Relaxed structures: Au4Al with Co on 3 of 16 Au sites and Ga on 2 of 4 Al sites

The cell and atoms relaxed within their starting symmetry. The learned potential PET-MAD chose the sites of any additives.

The crystal (Al2Au13Co3Ga2), relaxed in r2SCAN:
20
Lattice="6.8274 -0.022 0.0133 -0.0221 6.8515 0.0181 0.0133 0.0181 6.8807" pbc="T T T"
Au 5.809 4.768 0.316
Au 0.454 0.439 0.466
Au 1.336 3.199 0.925
Al 5.55 2.196 1.282
Au 3.186 0.918 1.413
Au 3.684 4.276 2.078
Ga 1.287 5.569 2.258
Au 5.366 6.469 2.678
Co 6.402 3.874 3.016
Au 0.841 1.426 3.194
Au 4.367 2.055 3.701
Co 2.943 6.428 3.904
Au 2.068 3.694 4.368
Al 4.646 4.675 4.71
Au 0.292 5.889 4.846
Au 6.47 2.645 5.482
Ga 2.215 1.263 5.559
Au 4.802 0.325 5.927
Co 3.82 2.957 6.459
Au 2.648 5.41 6.541
